Relaxed surfaces of Bi3Mn3O11 (Pn-3)

Miller indices refer to the conventional cell with roughly a = 9.1 Å. A slab's termination, or an adsorbate's site, needn't be the most stable one. Unless it was free, the lattice is the bulk crystal's, which may come from another functional.

A (100) slab (24 Bi, 24 Mn and 88 O atoms, net moment 64 μB), relaxed in r2SCAN with the first 74 atoms held:
136
Lattice="9.0958 0 0 0 9.0958 0 0 0 32.5154" pbc="T T F"
O 2.274 2.274 11.627
Bi 8.079 5.565 11.642
Bi 5.565 8.079 11.642
O 2.319 4.911 11.833
Mn 2.274 6.822 11.778
O 2.229 8.733 11.833
O 8.27 2.229 12.296
O 5.373 2.319 12.296
Bi 0 0 12.659
Bi 4.548 4.548 12.659
O 3.722 6.776 13.022
O 0.826 6.867 13.022
O 6.867 0.363 13.485
Mn 6.822 2.274 13.54
O 6.776 4.185 13.485
Bi 3.531 1.017 13.676
Bi 1.017 3.531 13.676
O 6.822 6.822 13.69
O 1.327 1.327 13.986
O 3.221 3.221 13.986
O 5.579 2.274 14.933
O 8.064 2.274 14.933
O 4.911 5.373 14.888
Mn 6.822 5.429 14.933
O 2.274 5.579 14.933
Mn 0.881 6.822 14.933
Mn 3.667 6.822 14.933
O 2.274 8.064 14.933
Mn 6.822 8.215 14.933
O 8.733 8.27 14.888
O 8.733 5.373 14.978
O 4.911 8.27 14.978
O 3.221 1.327 15.88
O 1.327 3.221 15.88
Bi 1.017 1.017 16.19
Bi 3.531 3.531 16.19
O 6.822 6.822 16.175
Mn 6.822 2.274 16.326
O 6.776 0.363 16.381
O 6.867 4.185 16.381
O 0.826 6.776 16.844
O 3.722 6.867 16.844
Bi 4.548 0 17.207
Bi 0 4.548 17.207
O 5.373 2.229 17.57
O 8.27 2.319 17.57
O 2.229 4.911 18.032
O 2.319 8.733 18.032
Mn 2.274 6.822 18.088
O 2.274 2.274 18.238
Bi 5.565 5.565 18.224
Bi 8.079 8.079 18.224
O 7.769 5.875 18.533
O 5.875 7.769 18.533
O 4.185 0.826 19.435
O 0.363 3.722 19.435
O 0.363 0.826 19.526
Mn 2.274 0.881 19.481
O 6.822 1.032 19.481
Mn 5.429 2.274 19.481
Mn 8.215 2.274 19.481
O 6.822 3.516 19.481
Mn 2.274 3.667 19.481
O 4.185 3.722 19.526
O 1.032 6.822 19.481
O 3.516 6.822 19.481
O 5.875 5.875 20.428
O 7.769 7.769 20.428
O 2.274 2.274 20.723
Bi 8.079 5.565 20.738
Bi 5.565 8.079 20.738
O 2.319 4.911 20.929
Mn 2.274 6.822 20.874
O 2.229 8.733 20.929
O 6.666 0.901 6.701
O 6.978 3.647 6.701
Mn 6.822 2.274 7.498
O 0.814 6.743 7.844
O 3.734 6.9 7.844
Bi 0.201 4.643 8.197
Bi 4.347 9.001 8.197
O 8.192 2.194 8.495
O 5.451 2.353 8.495
O 2.262 4.917 8.95
O 2.286 8.726 8.95
Mn 2.274 6.822 8.974
O 2.274 2.274 9.172
Bi 5.238 5.645 9.152
Bi 8.405 7.999 9.152
O 7.808 5.836 9.303
O 5.836 7.808 9.303
O 4.186 0.814 10.285
O 0.362 3.734 10.285
Mn 2.234 0.906 10.365
O 6.796 1.041 10.44
Mn 5.449 2.287 10.428
Mn 8.195 2.261 10.428
O 6.848 3.507 10.44
Mn 2.314 3.642 10.365
O 0.991 6.847 10.407
O 3.556 6.797 10.407
O 0.345 0.8 10.452
O 4.203 3.748 10.452
O 5.873 5.893 11.293
O 7.77 7.751 11.293
O 8.272 2.225 21.398
O 5.371 2.323 21.398
Bi 0.055 0.145 21.726
Bi 4.493 4.403 21.726
O 3.709 6.787 22.16
O 0.839 6.856 22.16
O 6.882 0.35 22.65
O 6.762 4.198 22.65
Mn 6.822 2.274 22.793
O 6.822 6.822 22.788
Bi 3.859 1.05 23.129
Bi 0.689 3.498 23.129
O 1.347 1.289 23.185
O 3.2 3.259 23.185
Mn 0.852 6.784 23.937
Mn 3.696 6.86 23.937
O 5.502 2.194 24.017
O 8.142 2.354 24.017
Mn 6.814 5.51 24.003
Mn 6.83 8.133 24.003
O 4.917 5.444 24.078
O 8.692 5.431 24.127
O 4.952 8.212 24.127
O 8.727 8.2 24.078
O 2.301 5.633 24.261
O 2.247 8.01 24.261
Bi 1.103 0.972 25.236
O 3.238 1.366 25.225
O 1.31 3.182 25.225
Bi 3.444 3.576 25.236
O 6.822 6.822 25.241

A (100) slab (24 Bi, 24 Mn and 88 O atoms, net moment 64 μB), relaxed in r2SCAN with the first 74 atoms held:
136
Lattice="9.0958 0 0 0 9.0958 0 0 0 33.378" pbc="T T F"
O 0.826 6.776 11.778
O 3.722 6.867 11.778
Bi 4.548 0 12.141
Bi 0 4.548 12.141
O 5.373 2.229 12.504
O 8.27 2.319 12.504
O 2.229 4.911 12.967
Mn 2.274 6.822 13.022
O 2.319 8.733 12.967
O 2.274 2.274 13.173
Bi 5.565 5.565 13.158
Bi 8.079 8.079 13.158
O 7.769 5.875 13.468
O 5.875 7.769 13.468
O 4.185 0.826 14.37
Mn 2.274 0.881 14.415
O 6.822 1.032 14.415
Mn 5.429 2.274 14.415
Mn 8.215 2.274 14.415
O 6.822 3.516 14.415
O 0.363 3.722 14.37
Mn 2.274 3.667 14.415
O 1.032 6.822 14.415
O 3.516 6.822 14.415
O 0.363 0.826 14.46
O 4.185 3.722 14.46
O 5.875 5.875 15.362
O 7.769 7.769 15.362
O 2.274 2.274 15.657
Bi 8.079 5.565 15.672
Bi 5.565 8.079 15.672
Mn 2.274 6.822 15.808
O 2.319 4.911 15.863
O 2.229 8.733 15.863
O 8.27 2.229 16.326
O 5.373 2.319 16.326
Bi 0 0 16.689
Bi 4.548 4.548 16.689
O 3.722 6.776 17.052
O 0.826 6.867 17.052
O 6.867 0.363 17.515
O 6.776 4.185 17.515
Mn 6.822 2.274 17.57
Bi 3.531 1.017 17.706
Bi 1.017 3.531 17.706
O 6.822 6.822 17.721
O 1.327 1.327 18.016
O 3.221 3.221 18.016
O 4.911 5.373 18.918
O 8.733 8.27 18.918
O 5.579 2.274 18.963
O 8.064 2.274 18.963
Mn 6.822 5.429 18.963
O 8.733 5.373 19.008
O 2.274 5.579 18.963
Mn 0.881 6.822 18.963
Mn 3.667 6.822 18.963
O 2.274 8.064 18.963
Mn 6.822 8.215 18.963
O 4.911 8.27 19.008
O 3.221 1.327 19.91
O 1.327 3.221 19.91
Bi 1.017 1.017 20.22
Bi 3.531 3.531 20.22
O 6.822 6.822 20.205
O 6.776 0.363 20.411
Mn 6.822 2.274 20.356
O 6.867 4.185 20.411
O 0.826 6.776 20.874
O 3.722 6.867 20.874
Bi 4.548 0 21.237
Bi 0 4.548 21.237
O 5.373 2.229 21.6
O 8.27 2.319 21.6
O 8.308 2.199 7.368
Bi 8.778 0.054 7.666
O 0.661 6.694 8.058
O 6.799 0.425 8.444
O 6.945 4.142 8.445
Mn 6.969 2.381 8.602
O 3.161 3.039 8.606
Bi 0.864 3.529 8.581
O 6.908 6.84 8.628
Bi 3.443 0.845 8.661
O 1.26 1.207 8.722
O 4.934 5.436 9.739
O 2.342 7.993 9.683
Mn 6.862 5.425 9.782
O 2.345 5.562 9.772
Mn 0.868 6.795 9.771
Mn 6.788 8.178 9.844
O 8.734 8.307 9.777
O 5.556 2.322 9.868
O 4.885 8.204 9.869
O 8.102 2.26 9.961
O 8.767 5.335 9.957
Mn 3.706 6.764 10.002
Bi 3.754 3.624 10.578
O 3.22 1.262 10.711
O 1.311 3.215 10.693
O 6.83 6.825 11.092
Bi 1.046 1.121 11.196
O 6.729 0.368 11.316
Mn 6.789 2.274 11.326
O 6.854 4.18 11.316
O 2.181 4.915 22.062
Mn 2.241 6.822 22.052
O 2.306 8.728 22.062
Bi 5.593 5.669 22.182
O 2.283 2.277 22.286
O 7.767 5.81 22.667
O 5.858 7.763 22.685
Bi 8.302 8.172 22.8
O 4.219 0.787 23.421
Mn 8.254 2.216 23.376
O 3.554 6.808 23.417
Mn 2.24 3.63 23.534
O 0.337 3.656 23.509
O 1.008 6.87 23.51
O 0.386 0.888 23.639
Mn 2.314 0.877 23.596
O 6.893 1.014 23.606
Mn 5.416 2.247 23.607
O 4.186 3.759 23.601
O 6.89 3.445 23.695
O 2.361 2.292 24.75
Bi 7.991 5.393 24.717
O 5.808 5.755 24.656
Mn 2.421 6.929 24.776
O 7.709 7.587 24.772
Bi 5.412 8.077 24.797
O 2.251 4.973 24.934
O 2.397 8.689 24.933
O 5.209 2.146 25.32
Bi 4.23 4.602 25.712
O 3.76 6.747 26.01

A (111) slab (24 Bi, 24 Mn and 88 O atoms, net moment 64 μB), relaxed in r2SCAN with the first 64 atoms held:
136
Lattice="12.8633 0 0 6.4317 11.14 0 0 0 25.6187" pbc="T T F"
Mn 11.878 4.282 10.692
Mn 16.079 8.146 10.692
Mn 10.632 9.852 10.692
O 12.863 2.699 10.779
O 11.031 5.991 10.784
O 15.023 6.557 10.784
O 12.536 9.732 10.784
O 8.769 9.791 10.779
O 16.958 9.791 10.779
O 5.092 2.94 10.95
O 7.771 2.94 10.95
O 6.432 5.26 10.95
Bi 0 0 11.048
O 8.328 0.124 11.203
O 2.375 3.865 11.203
O 8.591 7.15 11.203
O 4.208 0.313 11.737
O 10.488 3.488 11.737
O 4.599 7.339 11.737
O 10.64 0.906 12.157
O 1.897 1.473 12.157
Bi 6.432 1.661 12.222
Bi 4.654 4.74 12.222
Bi 8.209 4.74 12.222
O 12.863 4.728 12.214
O 6.759 8.761 12.157
O 10.526 8.776 12.214
O 15.201 8.776 12.214
Mn 13.848 3.145 12.301
Mn 8.663 8.715 12.301
Mn 16.079 10.421 12.301
O 12.863 7.427 12.481
O 6.432 3.713 13.137
Mn 3.216 0.719 13.318
Mn 10.632 2.425 13.318
Mn 5.447 7.995 13.318
O 4.094 2.364 13.405
O 8.769 2.364 13.405
O 6.432 6.412 13.405
Bi 11.086 6.4 13.397
Bi 14.641 6.4 13.397
Bi 12.863 9.479 13.397
O 12.536 2.379 13.462
O 17.398 9.667 13.462
O 8.655 10.234 13.462
O 14.696 3.801 13.881
O 8.807 7.652 13.881
O 15.087 10.827 13.881
O 10.704 3.99 14.415
O 16.92 7.275 14.415
O 10.967 11.016 14.415
Bi 0 0 14.571
O 12.863 5.88 14.669
O 11.524 8.2 14.669
O 14.203 8.2 14.669
O 2.337 1.349 14.84
O 10.526 1.349 14.84
O 6.759 1.408 14.835
O 4.272 4.583 14.835
O 8.264 5.149 14.835
O 6.432 8.441 14.84
Mn 8.663 1.288 14.926
Mn 3.216 2.994 14.926
Mn 7.417 6.858 14.926
O 5.237 1.195 6.979
O 9.21 3.938 6.979
O 4.848 6.007 6.979
O 0 0 7.177
O 15.109 5.967 8.067
O 10.476 6.211 8.067
O 13.004 10.102 8.067
Mn 5.512 0.266 8.221
Bi 13.009 2.083 8.18
Mn 9.877 4.641 8.221
Mn 3.906 6.233 8.221
Bi 8.163 9.972 8.18
Bi 17.418 10.225 8.18
O 8.987 0.134 8.702
O 2.055 3.29 8.702
O 8.254 7.716 8.702
O 11.015 3.623 9.062
O 17.081 7.727 9.062
O 10.494 10.929 9.062
O 1.363 0.717 9.369
O 11.561 0.822 9.369
O 6.486 1.061 9.436
Bi 6.432 3.713 9.414
O 4.107 4.992 9.436
O 8.702 5.087 9.436
O 6.371 9.601 9.369
Mn 14.95 4.866 9.619
O 13.16 5.077 9.587
Mn 9.603 6.9 9.619
O 10.68 8.344 9.587
O 14.749 8.858 9.587
Mn 14.037 10.514 9.619
Bi 9.666 1.751 10.25
Bi 3.115 1.894 10.25
Bi 12.863 7.427 10.153
Bi 6.514 7.496 10.25
Bi 12.781 3.644 15.369
Bi 16.18 9.246 15.369
Bi 9.629 9.389 15.369
Bi 6.432 3.713 15.465
Mn 5.258 0.626 16
O 4.546 2.282 16.032
O 8.615 2.796 16.032
Mn 9.692 4.24 16
O 6.135 6.063 16.032
Mn 4.345 6.274 16
O 12.924 1.539 16.25
O 10.594 6.053 16.182
O 15.188 6.148 16.182
Bi 12.863 7.427 16.205
O 12.809 10.079 16.182
O 7.734 10.318 16.25
O 17.932 10.423 16.25
O 8.801 0.211 16.557
O 2.214 3.413 16.557
O 8.28 7.517 16.557
O 11.041 3.424 16.917
O 17.24 7.85 16.917
O 10.308 11.006 16.917
Bi 1.877 0.915 17.439
Bi 11.132 1.168 17.439
Mn 15.389 4.907 17.398
Mn 9.418 6.499 17.398
Bi 6.286 9.057 17.439
Mn 13.783 10.874 17.398
O 6.291 1.038 17.552
O 8.819 4.929 17.552
O 4.186 5.173 17.552
O 0 0 18.441
O 14.447 5.133 18.639
O 10.085 7.202 18.639
O 14.058 9.945 18.639

A (110) slab (24 Bi, 24 Mn and 88 O atoms, net moment 64 μB), relaxed in r2SCAN with the first 58 atoms held:
136
Lattice="9.0958 0 0 0 12.8633 0 0 0 27.0605" pbc="T T F"
O 4.185 2.224 11.286
O 4.911 8.655 11.286
O 0.363 2.16 11.351
Mn 2.274 2.231 11.358
O 8.733 8.591 11.351
Mn 6.822 8.663 11.358
O 2.229 0.327 11.502
O 6.822 2.337 11.464
O 2.274 4.094 11.464
O 6.867 6.759 11.502
O 2.274 8.769 11.464
O 6.822 10.526 11.464
Bi 0 0 12.343
Mn 5.429 3.216 12.343
Mn 8.215 3.216 12.343
Bi 0 6.432 12.343
Mn 0.881 9.648 12.343
Mn 3.667 9.648 12.343
O 2.274 2.337 13.221
O 6.822 4.094 13.221
O 2.229 6.105 13.183
O 6.822 8.769 13.221
O 2.274 10.526 13.221
O 6.867 12.536 13.183
Mn 2.274 4.201 13.328
O 0.363 4.272 13.335
Mn 6.822 10.632 13.328
O 8.733 10.704 13.335
O 4.185 4.208 13.399
O 4.911 10.64 13.399
O 8.27 1.833 13.662
O 5.373 1.897 13.726
O 0.826 8.264 13.662
O 3.722 8.328 13.726
Bi 3.531 0 13.781
Bi 5.565 6.432 13.781
O 1.327 0 14.219
O 7.769 6.432 14.219
Mn 6.822 0.985 14.574
Mn 2.274 7.417 14.574
O 2.319 4.056 15.232
O 6.776 10.488 15.232
O 5.579 0 15.558
O 8.064 0 15.558
O 3.221 1.34 15.558
Bi 1.017 1.777 15.558
Bi 4.548 3.216 15.558
Bi 8.079 4.654 15.558
O 5.875 5.092 15.558
O 1.032 6.432 15.558
O 3.516 6.432 15.558
O 5.875 7.771 15.558
Bi 8.079 8.209 15.558
Bi 4.548 9.648 15.558
Bi 1.017 11.086 15.558
O 3.221 11.524 15.558
O 6.776 2.375 15.885
O 2.319 8.807 15.885
O 3.468 1.612 7.235
O 5.627 8.044 7.235
O 0.842 1.993 7.409
O 8.254 8.424 7.409
Bi 5.279 0.034 7.536
Bi 3.817 6.466 7.536
O 7.619 0.241 7.585
O 1.477 6.673 7.585
Mn 2.096 1.277 8.164
Mn 7 7.709 8.164
Bi 0.813 5.069 8.783
Bi 8.283 11.5 8.783
O 6.717 3.959 8.882
O 7.967 6.341 8.932
O 2.379 10.391 8.882
O 1.129 12.772 8.932
O 3.11 5.067 9.02
O 5.986 11.499 9.02
O 5.828 1.364 9.073
O 5.503 6.365 9.111
O 3.268 7.796 9.073
O 3.593 12.796 9.111
Bi 7.975 1.993 9.186
Bi 1.121 8.425 9.186
Bi 4.566 3.208 9.262
Bi 4.53 9.64 9.262
O 2.266 2.412 9.477
O 6.83 8.844 9.477
Mn 6.768 5.392 10.06
Mn 2.327 11.824 10.06
O 7.829 0.02 10.373
O 1.266 6.452 10.373
Bi 3.443 6.239 10.934
Bi 5.653 12.671 10.934
O 5.307 4.544 10.978
O 8.253 4.595 10.986
O 0.843 11.026 10.986
O 3.789 10.976 10.978
Mn 2.289 5.49 16.517
Mn 6.807 11.921 16.517
O 7.853 6.427 16.964
O 1.243 12.859 16.964
O 3.752 4.567 17.366
O 5.343 10.998 17.366
Bi 3.46 0.131 17.515
O 0.814 4.616 17.458
Bi 5.635 6.563 17.515
O 8.282 11.047 17.458
Mn 6.823 2.136 17.815
O 4.908 2.243 17.778
O 6.883 4.019 17.78
Mn 2.273 8.568 17.815
O 4.188 8.674 17.778
O 2.213 10.451 17.78
O 6.867 0.288 17.906
O 8.815 2.11 17.874
O 2.228 6.719 17.906
O 0.281 8.541 17.874
O 2.363 2.279 18.036
O 6.732 8.711 18.036
Mn 0.951 3.322 18.706
Mn 3.765 3.449 18.736
Mn 8.145 9.753 18.706
Mn 5.331 9.88 18.736
Bi 0.032 6.376 18.808
Bi 9.064 12.807 18.808
Mn 6.902 4.174 19.534
O 6.94 5.983 19.473
Mn 2.194 10.606 19.534
O 2.156 12.415 19.473
O 6.877 2.337 19.595
O 2.318 4.044 19.648
O 2.219 8.769 19.595
O 6.778 10.476 19.648
O 5.036 4.106 19.747
O 8.763 4.155 19.737
O 4.06 10.538 19.747
O 0.332 10.587 19.737
